Relaxed point defects in MoSeS (P-3m1)

Each is one defect in a periodic cell, named by the atoms that it adds and removes. Nearby atoms may have rearranged, and its site needn't be the most stable one. Unless it was free, the lattice is the bulk crystal's, which may come from another functional.

Mo in place of one S atom (Mo19S17Se18, charge +1, atomic moments summing to 0.9 μB), loosely relaxed in r2SCAN+rVV10:
54
Lattice="9.714 0 0 4.857 8.4126 0 0 0 12.7753" pbc="T T T"
S 9.643 3.659 1.448
S 1.526 0.897 1.451
S 4.804 0.895 1.485
S 8.073 0.909 1.49
S 3.185 3.698 1.471
S 6.414 3.701 1.475
S 4.801 6.495 1.476
S 8.039 6.503 1.485
S 11.279 6.502 1.484
Mo 3.173 1.825 2.984
Mo 6.413 1.838 2.998
Mo 9.663 1.828 3.033
Mo 4.796 4.626 2.992
Mo 8.031 4.62 2.991
Mo 11.273 4.62 2.981
Mo 6.407 7.433 2.992
Mo 9.657 7.434 2.999
Mo 12.903 7.418 3.001
Se 1.575 0.888 4.697
Se 4.797 0.898 4.69
Se 8.033 0.888 4.697
Se 3.177 3.693 4.686
Se 6.42 3.702 4.695
Se 9.66 3.709 4.695
Se 4.807 6.496 4.696
Se 8.038 6.5 4.686
Se 11.278 6.491 4.689
Se 6.511 1.939 8.042
Se 13.026 7.474 8.039
Se 3.293 1.896 8.146
Se 9.797 1.921 8.067
Se 4.923 4.712 8.086
Se 8.201 4.734 8.104
Se 11.381 4.712 8.146
Se 6.578 7.548 8.106
Se 9.808 7.536 8.116
Mo 8.182 0.984 9.657
Mo 1.618 0.987 9.822
Mo 4.966 0.97 9.811
Mo 9.755 3.724 9.818
Mo 3.321 3.791 9.811
Mo 6.579 3.818 9.765
Mo 4.971 6.597 9.763
Mo 8.194 6.606 9.812
Mo 11.411 6.623 9.811
S 3.284 1.913 11.308
S 6.712 1.974 11.307
S 4.952 4.729 11.287
S 8.18 4.695 11.322
S 11.389 4.692 11.308
S 6.53 7.546 11.321
S 9.801 7.53 11.332
S 13.153 7.625 11.307
Mo 9.087 1.5 12.032

Mo in place of one S atom (Mo19S17Se18, charge -1, atomic moments summing to 2.6 μB), loosely relaxed in r2SCAN+rVV10:
54
Lattice="9.714 0 0 4.857 8.4126 0 0 0 12.7753" pbc="T T T"
S 1.616 0.948 1.467
S 4.871 0.935 1.481
S 8.142 0.957 1.46
S 3.25 3.738 1.477
S 6.487 3.741 1.479
S 9.731 3.716 1.466
S 4.871 6.543 1.479
S 8.108 6.544 1.481
S 11.347 6.544 1.482
Mo 3.247 1.867 3
Mo 6.492 1.87 2.995
Mo 9.732 1.871 3.03
Mo 4.864 4.67 2.999
Mo 8.106 4.667 2.998
Mo 11.346 4.668 3
Mo 6.484 7.478 3
Mo 9.726 7.476 3.003
Mo 12.968 7.479 2.996
Se 1.643 0.932 4.708
Se 4.875 0.938 4.696
Se 8.105 0.934 4.701
Se 3.252 3.737 4.698
Se 6.491 3.739 4.694
Se 9.73 3.75 4.705
Se 4.871 6.545 4.695
Se 8.108 6.542 4.695
Se 11.352 6.545 4.695
Se 6.454 1.87 8.04
Se 12.94 7.462 8.039
Se 3.224 1.868 8.057
Se 9.704 1.865 8.089
Se 4.848 4.67 8.051
Se 8.085 4.673 8.058
Se 11.328 4.667 8.057
Se 6.47 7.477 8.061
Se 9.698 7.471 8.067
Mo 4.851 0.936 9.745
Mo 8.091 0.936 9.731
Mo 6.468 3.74 9.743
Mo 9.703 3.729 9.748
Mo 4.851 6.541 9.743
Mo 11.328 6.542 9.745
Mo 1.599 0.937 9.756
Mo 3.241 3.743 9.75
Mo 8.085 6.54 9.757
S 3.204 1.877 11.269
S 6.502 1.876 11.262
S 8.099 4.619 11.273
S 11.32 4.639 11.267
S 4.855 4.673 11.262
S 6.43 7.506 11.275
S 9.705 7.473 11.268
S 12.97 7.499 11.26
Mo 9.611 1.822 11.907

Mo in place of one S atom (Mo19S17Se18, charge +3, atomic moments summing to 0.9 μB), loosely relaxed in r2SCAN+rVV10:
54
Lattice="9.714 0 0 4.857 8.4126 0 0 0 12.7753" pbc="T T T"
S 1.63 0.93 1.394
S 4.871 0.928 1.44
S 8.134 0.939 1.362
S 3.268 3.739 1.42
S 6.482 3.747 1.414
S 9.732 3.726 1.397
S 4.881 6.517 1.413
S 8.117 6.537 1.422
S 11.349 6.531 1.435
Mo 3.252 1.879 2.928
Mo 6.496 1.878 2.916
Mo 9.726 1.857 2.934
Mo 4.867 4.659 2.932
Mo 8.089 4.663 2.925
Mo 11.366 4.654 2.929
Mo 6.48 7.449 2.924
Mo 9.726 7.465 2.943
Mo 12.984 7.46 2.916
Se 1.638 0.923 4.619
Se 4.882 0.937 4.629
Se 8.111 0.925 4.614
Se 3.255 3.731 4.645
Se 6.497 3.727 4.638
Se 9.73 3.736 4.619
Se 4.872 6.538 4.637
Se 8.108 6.534 4.635
Se 11.363 6.538 4.629
Se 3.204 1.845 8.134
Se 4.839 4.674 8.129
Se 8.095 4.677 8.133
Se 11.289 4.675 8.129
Se 6.47 7.493 8.138
Se 6.484 1.839 8.157
Se 9.691 1.865 8.172
Se 9.698 7.481 8.153
Se 12.92 7.514 8.157
Mo 1.577 0.947 9.84
Mo 3.2 3.729 9.807
Mo 6.475 3.728 9.821
Mo 9.696 3.718 9.831
Mo 8.083 6.547 9.844
Mo 4.837 6.563 9.823
Mo 4.835 0.934 9.854
Mo 8.126 0.963 9.88
Mo 11.311 6.542 9.852
S 3.171 1.889 11.346
S 6.484 1.89 11.349
S 8.085 4.617 11.34
S 11.305 4.62 11.346
S 4.828 4.666 11.305
S 6.417 7.505 11.339
S 12.965 7.488 11.349
S 9.687 7.47 11.356
Mo 9.794 1.911 12.619

Mo in place of one Se atom (Mo19S18Se17, charge +2), loosely relaxed in r2SCAN+rVV10:
54
Lattice="9.714 0 0 4.857 8.4126 0 0 0 12.7753" pbc="T T T"
S 1.706 0.962 1.555
S 4.946 0.97 1.57
S 8.166 0.959 1.578
S 3.317 3.769 1.56
S 6.549 3.761 1.569
S 9.79 3.776 1.559
S 4.926 6.571 1.566
S 8.17 6.573 1.563
S 11.417 6.577 1.569
Mo 3.317 1.898 3.082
Mo 6.553 1.897 3.102
Mo 9.795 1.899 3.065
Mo 4.927 4.695 3.084
Mo 8.164 4.697 3.082
Mo 11.408 4.699 3.083
Mo 6.546 7.503 3.079
Mo 9.789 7.506 3.084
Mo 13.029 7.502 3.099
Se 1.69 0.973 4.76
Se 4.932 0.964 4.779
Se 8.219 0.977 4.796
Se 3.313 3.767 4.773
Se 6.551 3.773 4.78
Se 9.792 3.76 4.77
Se 4.938 6.564 4.772
Se 8.17 6.572 4.769
Se 11.406 6.569 4.776
Mo 9.47 1.183 7.834
Se 8.039 4.635 7.928
Se 11.21 4.61 7.949
Se 4.778 4.672 7.949
Se 9.632 7.501 7.935
Se 12.874 7.459 7.919
Se 6.315 7.556 7.877
Se 3.133 1.877 7.987
Se 6.504 1.896 7.99
Mo 9.606 3.595 9.618
Mo 3.161 3.758 9.645
Mo 11.222 6.547 9.647
Mo 8.019 6.567 9.616
Mo 4.798 0.93 9.669
Mo 1.511 0.959 9.734
Mo 6.415 3.786 9.653
Mo 4.768 6.538 9.652
Mo 8.008 0.908 9.826
S 11.191 4.633 11.13
S 8.06 4.683 11.135
S 3.192 1.904 11.194
S 6.349 1.932 11.224
S 4.776 4.689 11.165
S 6.394 7.449 11.172
S 12.852 7.389 11.226
S 9.61 7.472 11.17
S 9.63 1.852 11.293

Mo in place of one Se atom (Mo19S18Se17, charge +1, atomic moments summing to 0.9 μB), relaxed in r2SCAN+rVV10:
54
Lattice="9.714 0 0 4.857 8.4126 0 0 0 12.7753" pbc="T T T"
S 1.695 0.967 1.552
S 4.935 0.974 1.568
S 8.156 0.964 1.571
S 3.304 3.772 1.556
S 6.541 3.765 1.564
S 9.78 3.783 1.55
S 4.918 6.575 1.561
S 8.161 6.578 1.561
S 11.403 6.583 1.566
Mo 3.306 1.902 3.081
Mo 6.545 1.901 3.1
Mo 9.785 1.908 3.06
Mo 4.918 4.699 3.08
Mo 8.155 4.703 3.08
Mo 11.396 4.706 3.08
Mo 6.535 7.507 3.079
Mo 9.777 7.511 3.085
Mo 13.02 7.507 3.095
Se 1.677 0.979 4.759
Se 4.923 0.97 4.779
Se 8.208 0.982 4.791
Se 3.302 3.773 4.771
Se 6.542 3.777 4.778
Se 9.781 3.769 4.764
Se 4.927 6.567 4.771
Se 8.157 6.577 4.771
Se 11.396 6.575 4.775
Mo 9.449 1.288 7.74
Se 8.052 4.63 7.94
Se 9.646 7.492 7.941
Se 12.917 7.469 7.948
Se 6.298 7.562 7.904
Se 3.125 1.865 7.997
Se 6.525 1.888 7.991
Se 11.224 4.605 7.959
Se 4.789 4.661 7.968
Mo 9.615 3.608 9.632
Mo 11.24 6.539 9.649
Mo 8.027 6.562 9.62
Mo 1.487 0.934 9.726
Mo 4.81 0.921 9.664
Mo 3.169 3.744 9.655
Mo 6.426 3.769 9.661
Mo 4.787 6.519 9.676
Mo 8.052 0.89 9.807
S 11.211 4.634 11.14
S 8.06 4.682 11.144
S 3.189 1.878 11.185
S 6.373 1.902 11.217
S 4.787 4.656 11.187
S 6.414 7.442 11.183
S 12.864 7.381 11.232
S 9.626 7.467 11.165
S 9.639 1.85 11.284

Mo in place of one Se atom (Mo19S18Se17, charge -1, atomic moments summing to 0.9 μB), loosely relaxed in r2SCAN+rVV10:
54
Lattice="9.714 0 0 4.857 8.4126 0 0 0 12.7753" pbc="T T T"
S 1.67 0.946 1.573
S 4.911 0.955 1.586
S 8.139 0.95 1.6
S 6.517 3.748 1.586
S 3.277 3.753 1.576
S 9.757 3.763 1.573
S 4.892 6.558 1.584
S 8.137 6.556 1.583
S 11.383 6.566 1.587
Mo 3.28 1.879 3.103
Mo 6.522 1.885 3.126
Mo 9.772 1.892 3.088
Mo 4.894 4.684 3.102
Mo 8.134 4.679 3.107
Mo 11.37 4.689 3.104
Mo 6.511 7.491 3.105
Mo 9.756 7.493 3.106
Mo 12.999 7.492 3.126
Se 4.899 0.948 4.803
Se 1.655 0.953 4.803
Se 8.193 0.98 4.84
Se 9.759 3.746 4.804
Se 3.278 3.752 4.793
Se 6.514 3.759 4.804
Se 4.904 6.55 4.802
Se 8.134 6.556 4.797
Se 11.373 6.56 4.803
Mo 9.085 1.521 7.504
Se 8.084 4.611 7.932
Se 6.403 7.529 7.936
Se 9.701 7.49 7.924
Se 13.025 7.53 7.948
Se 3.149 1.863 7.959
Se 6.547 1.932 7.958
Se 11.268 4.622 7.96
Se 4.827 4.675 7.963
Mo 1.482 0.934 9.627
Mo 4.833 0.925 9.64
Mo 9.627 3.641 9.621
Mo 3.211 3.739 9.638
Mo 8.088 6.552 9.622
Mo 11.296 6.561 9.636
Mo 6.448 3.78 9.666
Mo 4.86 6.527 9.666
Mo 8.05 0.926 9.756
S 3.165 1.851 11.132
S 11.263 4.645 11.125
S 6.387 1.899 11.212
S 9.653 1.85 11.214
S 4.802 4.662 11.19
S 8.088 4.682 11.15
S 12.919 7.412 11.209
S 6.469 7.487 11.151
S 9.682 7.477 11.156

One Se vacancy (Mo38S38Se37, charge -2), relaxed in r2SCAN+rVV10:
113
Lattice="-11.333 -8.4126 0 -12.952 5.6084 0 -6.476 0 -12.7753" pbc="T T T"
S -16.189 -7.478 -11.237
S -24.289 -4.672 -11.229
S -21.05 -4.67 -11.237
S -17.811 -4.669 -11.239
S -14.572 -4.673 -11.235
S -25.907 -1.869 -11.233
S -22.668 -1.868 -11.235
S -19.428 -1.866 -11.236
S -16.189 -1.867 -11.235
S -12.955 -1.868 -11.232
S -9.714 -1.868 -11.234
S -24.286 0.935 -11.233
S -21.047 0.937 -11.235
S -17.808 0.939 -11.234
S -14.574 0.937 -11.229
S -11.335 0.935 -11.231
S -8.099 0.934 -11.239
S -19.428 3.741 -11.235
S -16.193 3.741 -11.231
Mo -17.81 -6.542 -9.722
Mo -14.575 -6.543 -9.709
Mo -25.909 -3.737 -9.706
Mo -22.667 -3.737 -9.71
Mo -19.431 -3.739 -9.714
Mo -16.193 -3.74 -9.713
Mo -12.953 -3.738 -9.71
Mo -24.289 -0.934 -9.711
Mo -21.048 -0.933 -9.711
Mo -17.81 -0.932 -9.712
Mo -14.573 -0.934 -9.707
Mo -11.334 -0.934 -9.71
Mo -8.094 -0.932 -9.712
Mo -22.666 1.872 -9.711
Mo -19.429 1.872 -9.71
Mo -16.193 1.874 -9.706
Mo -12.954 1.87 -9.707
Mo -9.715 1.873 -9.713
Mo -17.811 4.676 -9.708
Se -16.198 -7.473 -8.014
Se -21.047 -4.672 -8.017
Se -17.811 -4.679 -8.021
Se -14.574 -4.673 -8.015
Se -11.333 -4.673 -8.016
Se -25.909 -1.867 -8.012
Se -22.668 -1.867 -8.017
Se -19.429 -1.87 -8.017
Se -16.193 -1.872 -8.017
Se -12.953 -1.868 -8.013
Se -9.712 -1.866 -8.015
Se -21.048 0.936 -8.017
Se -17.812 0.936 -8.013
Se -14.572 0.935 -8.011
Se -11.331 0.936 -8.014
Se -8.091 0.94 -8.02
Se -19.43 3.742 -8.012
Se -16.195 3.744 -8.009
Se -12.953 3.74 -8.012
Se -11.363 -6.528 -4.785
Se -19.438 -3.82 -4.795
Se -22.675 -3.734 -4.778
Se -12.984 -3.749 -4.777
Se -9.703 -3.707 -4.793
Se -17.817 -0.952 -4.793
Se -14.589 -0.959 -4.8
Se -21.052 -0.939 -4.794
Se -11.316 -0.92 -4.796
Se -4.899 -0.837 -4.751
Se -19.429 1.905 -4.779
Se -16.206 1.884 -4.793
Se -12.947 1.876 -4.793
Se -9.64 1.922 -4.794
Se -14.595 4.687 -4.777
Se -14.687 -6.562 -4.737
Se -16.288 -3.857 -4.74
Se -8.033 -0.794 -4.745
Mo -12.97 -7.469 -3.08
Mo -21.062 -4.659 -3.069
Mo -14.589 -4.697 -3.069
Mo -11.333 -4.654 -3.1
Mo -8.095 -4.666 -3.103
Mo -22.68 -1.857 -3.099
Mo -19.438 -1.888 -3.105
Mo -16.212 -1.896 -3.099
Mo -12.953 -1.864 -3.107
Mo -9.698 -1.832 -3.098
Mo -6.455 -1.843 -3.068
Mo -17.817 0.93 -3.103
Mo -14.578 0.926 -3.112
Mo -11.315 0.951 -3.108
Mo -8.034 1.104 -3.051
Mo -16.204 3.743 -3.084
Mo -12.965 3.745 -3.094
Mo -17.936 -4.784 -3.037
Mo -4.872 0.923 -2.948
S -11.338 -6.523 -1.575
S -16.245 -3.768 -1.575
S -22.693 -3.721 -1.564
S -12.956 -3.726 -1.577
S -9.705 -3.711 -1.584
S -6.479 -3.739 -1.573
S -21.051 -0.932 -1.585
S -17.819 -0.948 -1.588
S -14.583 -0.947 -1.589
S -11.327 -0.917 -1.591
S -8.092 -0.865 -1.578
S -16.191 1.856 -1.583
S -12.956 1.862 -1.589
S -14.58 4.674 -1.569
S -14.555 -6.538 -1.52
S -19.437 -3.727 -1.538
S -4.846 -0.964 -1.515
S -9.714 1.873 -1.549
S -6.46 1.867 -1.458

One S vacancy (Mo38S37Se38, charge -2), relaxed in r2SCAN+rVV10:
113
Lattice="-11.333 -8.4126 0 -12.952 5.6084 0 -6.476 0 -12.7753" pbc="T T T"
S -16.19 -7.482 -11.23
S -24.285 -4.684 -11.231
S -21.049 -4.68 -11.233
S -17.809 -4.679 -11.23
S -14.571 -4.677 -11.232
S -25.904 -1.876 -11.231
S -22.668 -1.876 -11.231
S -19.428 -1.874 -11.232
S -16.188 -1.873 -11.23
S -12.952 -1.872 -11.229
S -9.716 -1.873 -11.229
S -24.287 0.931 -11.231
S -21.047 0.93 -11.231
S -17.806 0.931 -11.231
S -14.566 0.932 -11.227
S -11.337 0.931 -11.229
S -8.097 0.931 -11.23
S -19.427 3.736 -11.232
S -16.189 3.733 -11.232
Mo -17.809 -6.549 -9.706
Mo -14.571 -6.547 -9.708
Mo -25.905 -3.747 -9.709
Mo -22.667 -3.745 -9.708
Mo -19.431 -3.743 -9.71
Mo -16.19 -3.743 -9.707
Mo -12.953 -3.742 -9.707
Mo -24.286 -0.938 -9.707
Mo -21.048 -0.94 -9.709
Mo -17.81 -0.938 -9.708
Mo -14.569 -0.939 -9.705
Mo -11.336 -0.938 -9.705
Mo -8.095 -0.939 -9.707
Mo -22.667 1.863 -9.708
Mo -19.428 1.866 -9.709
Mo -16.188 1.867 -9.706
Mo -12.951 1.864 -9.699
Mo -9.717 1.865 -9.707
Mo -17.808 4.669 -9.707
Se -16.191 -7.483 -8.01
Se -21.049 -4.677 -8.012
Se -17.81 -4.678 -8.014
Se -14.571 -4.679 -8.012
Se -11.334 -4.68 -8.009
Se -25.904 -1.876 -8.012
Se -22.667 -1.875 -8.013
Se -19.43 -1.872 -8.01
Se -16.191 -1.874 -8.012
Se -12.951 -1.874 -8.009
Se -9.714 -1.877 -8.011
Se -21.048 0.928 -8.012
Se -17.81 0.93 -8.012
Se -14.571 0.929 -8.008
Se -11.331 0.929 -8.004
Se -8.095 0.929 -8.011
Se -19.428 3.734 -8.014
Se -16.19 3.734 -8.009
Se -12.953 3.736 -8.01
Se -14.605 -6.563 -4.752
Se -17.806 -6.535 -4.807
Se -19.443 -3.729 -4.791
Se -16.173 -3.723 -4.795
Se -17.807 -0.946 -4.754
Se -8.095 -0.949 -4.782
Se -4.847 -0.949 -4.779
Se -19.425 1.841 -4.754
Se -11.353 -6.555 -4.736
Se -22.67 -3.754 -4.742
Se -9.712 -3.75 -4.736
Se -12.949 -3.749 -4.743
Se -21.057 -0.948 -4.748
Se -14.557 -0.933 -4.738
Se -11.317 -0.939 -4.732
Se -16.178 1.864 -4.736
Se -12.93 1.86 -4.733
Se -9.677 1.85 -4.75
Se -14.577 4.668 -4.729
Mo -17.798 -4.656 -3.173
Mo -21.02 -4.672 -3.067
Mo -14.596 -4.668 -3.069
Mo -8.092 -4.694 -3.051
Mo -19.428 -1.886 -3.068
Mo -16.184 -1.883 -3.065
Mo -6.473 -1.885 -3.079
Mo -17.803 0.921 -3.056
Mo -7.981 0.866 -3.102
Mo -4.967 0.874 -3.098
Mo -12.98 -7.488 -3.048
Mo -11.335 -4.683 -3.045
Mo -22.676 -1.882 -3.048
Mo -12.94 -1.88 -3.046
Mo -9.689 -1.876 -3.049
Mo -14.558 0.929 -3.04
Mo -11.302 0.924 -3.047
Mo -16.204 3.736 -3.047
Mo -12.952 3.729 -3.04
S -14.691 -6.561 -1.577
S -19.374 -3.8 -1.567
S -16.236 -3.798 -1.558
S -9.589 1.847 -1.576
S -11.356 -6.554 -1.525
S -22.652 -3.757 -1.535
S -12.967 -3.758 -1.535
S -6.471 -3.752 -1.542
S -9.704 -3.748 -1.527
S -21.047 -0.962 -1.532
S -17.805 -0.956 -1.546
S -14.566 -0.956 -1.527
S -11.31 -0.942 -1.527
S -8.026 -0.922 -1.523
S -4.918 -0.921 -1.523
S -16.192 1.863 -1.525
S -12.926 1.86 -1.521
S -14.586 4.67 -1.523
